Relaxed structures from a DFT study of these cases:
- bulk tetragonal (P4mm) BaTiO3; at -3% biaxial strain in its (001) plane
- bulk cubic perovskite SrRuO3; stress-free
- a shorted capacitor of tetragonal (P4mm) BaTiO3 (001) between SrO-ended SrRuO3(001) electrodes; 17 cation planes thick, ending in TiO2, at -3% biaxial strain, cubic perovskite SrRuO3 strained to fit the film, abrupt single-domain model

They can include metastable forms, forms that only their symmetry keeps from distorting, and reference structures, such as a clean host or a free molecule. Many lattices were held, and may come from another functional. Learned potentials proposed many of the starting structures, and made any amorphous part.

A periodic stack of film and electrode (8 Ba, 36 O, 3 Ru, 4 Sr and 9 Ti atoms), relaxed in r2SCAN+rVV10 with its third lattice vector free:
60
Lattice="3.8463 0 0 0 3.8463 0 0 0 49.8288" pbc="T T T"
Ba 0 0 0.11
O 1.923 0 2.111
O 0 1.923 2.111
Ti 1.923 1.923 2.297
O 1.923 1.923 4.139
Ba 0 0 4.316
O 1.923 0 6.33
O 0 1.923 6.33
Ti 1.923 1.923 6.52
O 1.923 1.923 8.361
Ba 0 0 8.535
O 1.923 0 10.551
O 0 1.923 10.551
Ti 1.923 1.923 10.743
O 1.923 1.923 12.582
Ba 0 0 12.755
O 1.923 0 14.768
O 0 1.923 14.768
Ti 1.923 1.923 14.959
O 1.923 1.923 16.798
Ba 0 0 16.97
O 1.923 0 18.98
O 0 1.923 18.98
Ti 1.923 1.923 19.17
O 1.923 1.923 21.01
Ba 0 0 21.184
O 1.923 0 23.197
O 0 1.923 23.197
Ti 1.923 1.923 23.388
O 1.923 1.923 25.228
Ba 0 0 25.401
O 1.923 0 27.414
O 0 1.923 27.414
Ti 1.923 1.923 27.605
O 1.923 1.923 29.447
Ba 0 0 29.618
O 1.923 0 31.623
O 0 1.923 31.623
Ti 1.923 1.923 31.781
O 1.923 1.923 33.598
Sr 0 0 33.759
O 1.923 0 35.588
O 0 1.923 35.588
Ru 1.923 1.923 35.67
Sr 0 0 37.725
O 1.923 1.923 37.658
O 1.923 0 39.683
O 0 1.923 39.683
Ru 1.923 1.923 39.725
O 1.923 1.923 41.713
Sr 0 0 41.782
O 1.923 0 43.739
O 0 1.923 43.739
Ru 1.923 1.923 43.823
O 1.923 1.923 45.764
Sr 0 0 45.921
O 1.923 0 47.721
O 0 1.923 47.721
Ti 1.923 1.923 47.891
O 1.923 1.923 49.75
